Relaxed structures from a DFT study of MoF6 adsorbed on fluorinated rutile TiO2(110), with 5.2 terminal F and 5.2 bridging F per nm²

They can include metastable forms and reference structures, such as a clean host or a free molecule. Learned potentials proposed many of the starting structures, and made any amorphous part.

A slab (F18H12MoO72Ti36), relaxed in r2SCAN+rVV10 with the first 54 atoms held:
139
Lattice="10.9719 0 0 3.3121 10.4601 0 0 0 32" pbc="T T F"
H 0.694 0.504 5
H 3.074 2.247 5
H 5.455 3.991 5
H 7.835 5.734 5
H 10.216 7.477 5
H 12.597 9.221 5
H 6.2 1.511 5.433
O 2.484 1.582 5.391
O 4.865 3.325 5.391
H 8.581 3.255 5.433
H 10.962 4.998 5.433
O 7.245 5.068 5.391
H 2.371 6.741 5.433
O 9.626 6.812 5.391
H 4.751 8.485 5.433
O 12.007 8.555 5.391
H 7.132 10.228 5.433
O 3.415 10.299 5.391
O 6.676 0.872 6.001
O 9.057 2.615 6.001
O 11.438 4.358 6.001
O 2.846 6.102 6.001
O 5.227 7.845 6.001
O 7.608 9.588 6.001
Ti 0 0 7.27
Ti 5.486 0 7.27
O 9.032 0.152 7.27
O 4.321 1.591 7.27
Ti 2.381 1.743 7.27
Ti 7.867 1.743 7.27
O 11.413 1.895 7.27
O 6.701 3.335 7.27
Ti 4.761 3.487 7.27
Ti 10.247 3.487 7.27
O 2.821 3.639 7.27
O 9.082 5.078 7.27
Ti 1.656 5.23 7.27
Ti 7.142 5.23 7.27
O 5.202 5.382 7.27
O 11.463 6.821 7.27
Ti 4.037 6.973 7.27
Ti 9.523 6.973 7.27
O 7.583 7.125 7.27
O 2.871 8.565 7.27
Ti 6.417 8.717 7.27
Ti 11.903 8.717 7.27
O 9.963 8.869 7.27
O 5.252 10.308 7.27
O 6.676 0.872 8.538
O 9.057 2.615 8.538
O 11.438 4.358 8.538
O 2.846 6.102 8.538
O 5.227 7.845 8.538
O 7.608 9.588 8.538
O 2.405 1.736 9.28
O 4.783 3.479 9.28
O 7.165 5.223 9.28
O 9.546 6.966 9.28
O 11.927 8.71 9.28
O 3.336 10.454 9.28
O 8.619 0.723 10.532
Ti 6.677 0.852 10.498
O 4.76 0.999 10.541
O 10.999 2.466 10.532
Ti 9.056 2.598 10.499
O 7.14 2.742 10.54
O 2.408 4.21 10.532
Ti 11.438 4.339 10.498
O 9.521 4.486 10.541
O 4.789 5.953 10.532
Ti 2.846 6.084 10.499
O 11.901 6.229 10.541
O 7.169 7.697 10.532
Ti 5.227 7.826 10.498
O 3.311 7.972 10.54
O 9.55 9.44 10.532
Ti 7.607 9.571 10.499
O 5.691 9.716 10.541
Ti 1.155 0.825 10.573
Ti 3.539 2.569 10.57
Ti 5.918 4.312 10.577
Ti 8.298 6.056 10.571
Ti 10.679 7.798 10.573
Ti 13.06 9.541 10.574
O 2.397 1.734 11.823
O 4.779 3.474 11.822
O 7.158 5.219 11.821
O 9.539 6.964 11.82
O 11.921 8.706 11.821
O 3.33 10.448 11.822
O 6.691 0.861 12.52
O 9.07 2.604 12.52
O 11.453 4.346 12.52
O 2.861 6.092 12.52
O 5.242 7.834 12.52
O 7.622 9.578 12.521
Ti 7.933 1.661 13.712
Ti 10.313 3.404 13.711
Ti 1.722 5.148 13.711
Ti 4.102 6.89 13.713
Ti 6.482 8.632 13.712
Ti 8.867 10.378 13.712
O 9.03 0.167 13.77
O 4.354 1.551 13.817
O 11.405 1.909 13.763
O 6.736 3.295 13.808
O 2.822 3.658 13.763
O 9.118 5.04 13.805
O 5.2 5.397 13.77
O 11.498 6.783 13.805
O 7.579 7.138 13.768
O 2.909 8.527 13.808
O 9.963 8.884 13.768
O 5.291 10.272 13.817
Ti 2.436 1.676 13.893
Ti 4.817 3.417 13.908
Ti 7.199 5.16 13.902
Ti 9.579 6.904 13.902
Ti 11.961 8.647 13.902
Ti 3.369 10.391 13.907
F 6.703 0.85 15.017
F 9.077 2.597 15.019
F 11.459 4.338 15.018
F 2.866 6.083 15.019
F 5.249 7.82 15.017
F 7.644 9.549 15.013
F 2.332 1.822 15.644
F 10.944 0.044 15.656
F 4.739 3.534 15.656
F 7.127 5.263 15.654
F 9.505 7.01 15.652
F 11.888 8.749 15.654
F 4.612 0.922 17.045
F 5.81 9.836 17.047
F 8.058 8.981 17.949
Mo 6.999 10.43 18.31
F 2.627 1.421 18.626
F 4.871 0.531 19.584
F 6.108 9.473 19.587

A slab (F18H12MoO72Ti36), relaxed in r2SCAN+rVV10 with the first 54 atoms held:
139
Lattice="10.9719 0 0 3.3121 10.4601 0 0 0 32" pbc="T T F"
H 0.694 0.504 5
H 3.074 2.247 5
H 5.455 3.991 5
H 7.835 5.734 5
H 10.216 7.477 5
H 12.597 9.221 5
H 6.2 1.511 5.433
O 2.484 1.582 5.391
O 4.865 3.325 5.391
H 8.581 3.255 5.433
H 10.962 4.998 5.433
O 7.245 5.068 5.391
H 2.371 6.741 5.433
O 9.626 6.812 5.391
H 4.751 8.485 5.433
O 12.007 8.555 5.391
H 7.132 10.228 5.433
O 3.415 10.299 5.391
O 6.676 0.872 6.001
O 9.057 2.615 6.001
O 11.438 4.358 6.001
O 2.846 6.102 6.001
O 5.227 7.845 6.001
O 7.608 9.588 6.001
Ti 0 0 7.27
Ti 5.486 0 7.27
O 9.032 0.152 7.27
O 4.321 1.591 7.27
Ti 2.381 1.743 7.27
Ti 7.867 1.743 7.27
O 11.413 1.895 7.27
O 6.701 3.335 7.27
Ti 4.761 3.487 7.27
Ti 10.247 3.487 7.27
O 2.821 3.639 7.27
O 9.082 5.078 7.27
Ti 1.656 5.23 7.27
Ti 7.142 5.23 7.27
O 5.202 5.382 7.27
O 11.463 6.821 7.27
Ti 4.037 6.973 7.27
Ti 9.523 6.973 7.27
O 7.583 7.125 7.27
O 2.871 8.565 7.27
Ti 6.417 8.717 7.27
Ti 11.903 8.717 7.27
O 9.963 8.869 7.27
O 5.252 10.308 7.27
O 6.676 0.872 8.538
O 9.057 2.615 8.538
O 11.438 4.358 8.538
O 2.846 6.102 8.538
O 5.227 7.845 8.538
O 7.608 9.588 8.538
O 2.406 1.732 9.28
O 4.787 3.477 9.279
O 7.167 5.22 9.28
O 9.549 6.963 9.28
O 11.93 8.707 9.28
O 3.338 10.45 9.28
O 8.62 0.722 10.527
Ti 6.678 0.852 10.498
O 4.761 0.998 10.546
O 11 2.465 10.527
Ti 9.061 2.593 10.5
O 7.141 2.741 10.546
O 2.409 4.209 10.526
Ti 11.44 4.338 10.498
O 9.522 4.484 10.546
O 4.79 5.952 10.527
Ti 2.849 6.08 10.499
O 11.903 6.228 10.546
O 7.17 7.695 10.527
Ti 5.229 7.825 10.499
O 3.311 7.971 10.546
O 9.551 9.439 10.527
Ti 7.612 9.566 10.499
O 5.692 9.714 10.546
Ti 1.16 0.825 10.57
Ti 3.538 2.568 10.577
Ti 5.919 4.311 10.571
Ti 8.3 6.054 10.573
Ti 10.68 7.798 10.574
Ti 13.06 9.54 10.573
O 2.391 1.742 11.822
O 4.772 3.483 11.82
O 7.154 5.226 11.82
O 9.534 6.971 11.821
O 11.914 8.715 11.822
O 3.325 10.456 11.823
O 6.698 0.851 12.52
O 9.079 2.594 12.521
O 11.46 4.337 12.52
O 2.868 6.08 12.52
O 5.248 7.825 12.52
O 7.631 9.567 12.52
Ti 5.451 0.054 13.712
Ti 7.83 1.798 13.712
Ti 10.214 3.544 13.712
Ti 12.594 5.285 13.712
Ti 4.002 7.028 13.711
Ti 6.383 8.771 13.711
O 9.034 0.167 13.823
O 4.358 1.551 13.763
O 11.408 1.906 13.824
O 6.736 3.294 13.762
O 2.818 3.65 13.815
O 9.121 5.04 13.762
O 5.201 5.395 13.811
O 11.5 6.782 13.763
O 7.581 7.138 13.812
O 2.906 8.52 13.756
O 9.964 8.883 13.815
O 5.295 10.27 13.757
Ti 10.948 0.041 13.893
Ti 2.356 1.784 13.908
Ti 4.736 3.529 13.903
Ti 7.117 5.272 13.902
Ti 9.498 7.016 13.903
Ti 11.879 8.758 13.908
F 6.681 0.87 15.017
F 9.052 2.631 15.013
F 11.447 4.36 15.017
F 2.858 6.096 15.018
F 5.237 7.841 15.017
F 7.619 9.583 15.019
F 3.402 10.349 15.643
F 2.449 1.667 15.656
F 4.818 3.422 15.653
F 7.201 5.161 15.652
F 9.579 6.908 15.653
F 11.967 8.636 15.655
F 8.777 0.79 17.039
F 10.889 2.337 17.041
F 8.646 3.184 17.961
Mo 9.707 1.734 18.307
F 10.771 0.282 18.608
F 8.529 1.164 19.582
F 10.604 2.683 19.584

A slab (F18H12MoO72Ti36), relaxed in r2SCAN+rVV10 with the first 54 atoms held:
139
Lattice="10.9719 0 0 3.3121 10.4601 0 0 0 32" pbc="T T F"
H 0.694 0.504 5
H 3.074 2.247 5
H 5.455 3.991 5
H 7.835 5.734 5
H 10.216 7.477 5
H 12.597 9.221 5
H 6.2 1.511 5.433
O 2.484 1.582 5.391
O 4.865 3.325 5.391
H 8.581 3.255 5.433
H 10.962 4.998 5.433
O 7.245 5.068 5.391
H 2.371 6.741 5.433
O 9.626 6.812 5.391
H 4.751 8.485 5.433
O 12.007 8.555 5.391
H 7.132 10.228 5.433
O 3.415 10.299 5.391
O 6.676 0.872 6.001
O 9.057 2.615 6.001
O 11.438 4.358 6.001
O 2.846 6.102 6.001
O 5.227 7.845 6.001
O 7.608 9.588 6.001
Ti 0 0 7.27
Ti 5.486 0 7.27
O 9.032 0.152 7.27
O 4.321 1.591 7.27
Ti 2.381 1.743 7.27
Ti 7.867 1.743 7.27
O 11.413 1.895 7.27
O 6.701 3.335 7.27
Ti 4.761 3.487 7.27
Ti 10.247 3.487 7.27
O 2.821 3.639 7.27
O 9.082 5.078 7.27
Ti 1.656 5.23 7.27
Ti 7.142 5.23 7.27
O 5.202 5.382 7.27
O 11.463 6.821 7.27
Ti 4.037 6.973 7.27
Ti 9.523 6.973 7.27
O 7.583 7.125 7.27
O 2.871 8.565 7.27
Ti 6.417 8.717 7.27
Ti 11.903 8.717 7.27
O 9.963 8.869 7.27
O 5.252 10.308 7.27
O 6.676 0.872 8.538
O 9.057 2.615 8.538
O 11.438 4.358 8.538
O 2.846 6.102 8.538
O 5.227 7.845 8.538
O 7.608 9.588 8.538
O 2.404 1.737 9.28
O 4.785 3.48 9.28
O 7.165 5.223 9.28
O 9.546 6.967 9.279
O 11.926 8.71 9.279
O 3.336 10.454 9.28
O 8.618 0.725 10.533
Ti 6.677 0.854 10.499
O 4.759 1 10.54
O 10.998 2.468 10.534
Ti 9.058 2.597 10.498
O 7.139 2.743 10.541
O 2.407 4.211 10.533
Ti 11.438 4.341 10.498
O 9.52 4.486 10.54
O 4.788 5.955 10.533
Ti 2.848 6.083 10.498
O 11.901 6.23 10.541
O 7.169 7.698 10.534
Ti 5.227 7.828 10.498
O 3.31 7.973 10.541
O 9.549 9.441 10.533
Ti 7.609 9.57 10.497
O 5.691 9.716 10.54
Ti 1.156 0.827 10.573
Ti 3.536 2.569 10.574
Ti 5.918 4.314 10.571
Ti 8.297 6.056 10.576
Ti 10.679 7.8 10.572
Ti 13.059 9.543 10.573
O 2.396 1.736 11.821
O 4.775 3.481 11.822
O 7.156 5.222 11.821
O 9.536 6.966 11.82
O 11.916 8.711 11.82
O 3.327 10.453 11.821
O 6.685 0.869 12.522
O 9.065 2.61 12.521
O 11.447 4.353 12.521
O 2.857 6.096 12.521
O 5.237 7.841 12.521
O 7.619 9.585 12.521
Ti 5.447 0.057 13.714
Ti 7.832 1.802 13.713
Ti 10.211 3.544 13.713
Ti 12.591 5.288 13.712
Ti 3.999 7.032 13.712
Ti 6.38 8.774 13.713
O 9.027 0.173 13.796
O 4.356 1.562 13.794
O 11.405 1.916 13.796
O 6.729 3.3 13.793
O 2.811 3.659 13.791
O 9.112 5.043 13.781
O 5.196 5.406 13.791
O 11.495 6.789 13.778
O 7.575 7.146 13.797
O 2.903 8.532 13.778
O 9.955 8.887 13.796
O 5.287 10.277 13.781
Ti 10.943 0.047 13.902
Ti 2.352 1.79 13.907
Ti 4.729 3.539 13.898
Ti 7.113 5.277 13.907
Ti 9.493 7.021 13.902
Ti 11.873 8.765 13.903
F 6.705 0.843 15.012
F 9.075 2.606 15.018
F 11.448 4.354 15.019
F 2.857 6.096 15.018
F 5.237 7.84 15.019
F 7.619 9.575 15.018
F 2.4 1.721 15.659
F 4.763 3.497 15.657
F 7.168 5.212 15.66
F 9.558 6.937 15.654
F 11.936 8.684 15.655
F 3.347 10.424 15.654
F 4.914 1.069 17.082
F 7.03 2.619 17.081
F 7.168 0.213 17.96
Mo 6.109 1.657 18.341
F 5.048 3.105 18.669
F 5.226 0.69 19.615
F 7.297 2.209 19.615

A slab (F18H12MoO72Ti36), relaxed in r2SCAN+rVV10 with the first 54 atoms held:
139
Lattice="10.9719 0 0 3.3121 10.4601 0 0 0 32" pbc="T T F"
H 0.694 0.504 5
H 3.074 2.247 5
H 5.455 3.991 5
H 7.835 5.734 5
H 10.216 7.477 5
H 12.597 9.221 5
H 6.2 1.511 5.433
O 2.484 1.582 5.391
O 4.865 3.325 5.391
H 8.581 3.255 5.433
H 10.962 4.998 5.433
O 7.245 5.068 5.391
H 2.371 6.741 5.433
O 9.626 6.812 5.391
H 4.751 8.485 5.433
O 12.007 8.555 5.391
H 7.132 10.228 5.433
O 3.415 10.299 5.391
O 6.676 0.872 6.001
O 9.057 2.615 6.001
O 11.438 4.358 6.001
O 2.846 6.102 6.001
O 5.227 7.845 6.001
O 7.608 9.588 6.001
Ti 0 0 7.27
Ti 5.486 0 7.27
O 9.032 0.152 7.27
O 4.321 1.591 7.27
Ti 2.381 1.743 7.27
Ti 7.867 1.743 7.27
O 11.413 1.895 7.27
O 6.701 3.335 7.27
Ti 4.761 3.487 7.27
Ti 10.247 3.487 7.27
O 2.821 3.639 7.27
O 9.082 5.078 7.27
Ti 1.656 5.23 7.27
Ti 7.142 5.23 7.27
O 5.202 5.382 7.27
O 11.463 6.821 7.27
Ti 4.037 6.973 7.27
Ti 9.523 6.973 7.27
O 7.583 7.125 7.27
O 2.871 8.565 7.27
Ti 6.417 8.717 7.27
Ti 11.903 8.717 7.27
O 9.963 8.869 7.27
O 5.252 10.308 7.27
O 6.676 0.872 8.538
O 9.057 2.615 8.538
O 11.438 4.358 8.538
O 2.846 6.102 8.538
O 5.227 7.845 8.538
O 7.608 9.588 8.538
O 2.404 1.736 9.279
O 4.785 3.48 9.279
O 7.165 5.223 9.28
O 9.546 6.966 9.28
O 11.926 8.71 9.28
O 3.335 10.453 9.279
O 8.618 0.724 10.533
Ti 6.676 0.855 10.498
O 4.759 0.999 10.541
O 10.999 2.468 10.533
Ti 9.059 2.596 10.498
O 7.14 2.743 10.54
O 2.407 4.211 10.533
Ti 11.438 4.341 10.499
O 9.521 4.486 10.54
O 4.788 5.954 10.533
Ti 2.847 6.084 10.497
O 11.901 6.23 10.541
O 7.169 7.698 10.533
Ti 5.228 7.827 10.499
O 3.31 7.973 10.54
O 9.55 9.441 10.533
Ti 7.609 9.57 10.498
O 5.691 9.716 10.541
Ti 1.157 0.826 10.571
Ti 3.537 2.57 10.574
Ti 5.918 4.313 10.572
Ti 8.298 6.056 10.575
Ti 10.68 7.801 10.571
Ti 13.059 9.543 10.576
O 2.394 1.738 11.82
O 4.776 3.48 11.82
O 7.158 5.223 11.822
O 9.536 6.968 11.822
O 11.918 8.708 11.822
O 3.326 10.453 11.82
O 6.687 0.867 12.521
O 9.068 2.611 12.521
O 11.446 4.355 12.521
O 2.855 6.097 12.521
O 5.237 7.84 12.521
O 7.619 9.582 12.521
Ti 5.448 0.059 13.712
Ti 7.829 1.801 13.713
Ti 10.209 3.544 13.713
Ti 12.593 5.289 13.713
Ti 4 7.032 13.713
Ti 6.38 8.776 13.712
O 9.025 0.173 13.796
O 4.352 1.558 13.778
O 11.405 1.914 13.796
O 6.736 3.304 13.781
O 2.816 3.66 13.796
O 9.118 5.048 13.793
O 5.195 5.403 13.796
O 11.491 6.787 13.793
O 7.572 7.146 13.792
O 2.902 8.53 13.781
O 9.958 8.892 13.792
O 5.285 10.276 13.778
Ti 10.943 0.048 13.902
Ti 2.351 1.792 13.903
Ti 4.732 3.535 13.902
Ti 7.113 5.278 13.907
Ti 9.491 7.025 13.899
Ti 11.874 8.764 13.907
F 6.686 0.867 15.02
F 9.069 2.602 15.017
F 11.466 4.33 15.012
F 2.864 6.093 15.017
F 5.238 7.841 15.019
F 7.619 9.583 15.019
F 2.414 1.71 15.655
F 4.796 3.451 15.654
F 7.163 5.207 15.659
F 9.526 6.982 15.657
F 11.931 8.698 15.659
F 3.347 10.424 15.654
F 9.679 4.553 17.083
F 11.796 6.103 17.084
F 11.944 3.68 17.916
Mo 10.891 5.117 18.337
F 9.835 6.56 18.703
F 10.024 4.128 19.605
F 12.096 5.644 19.606
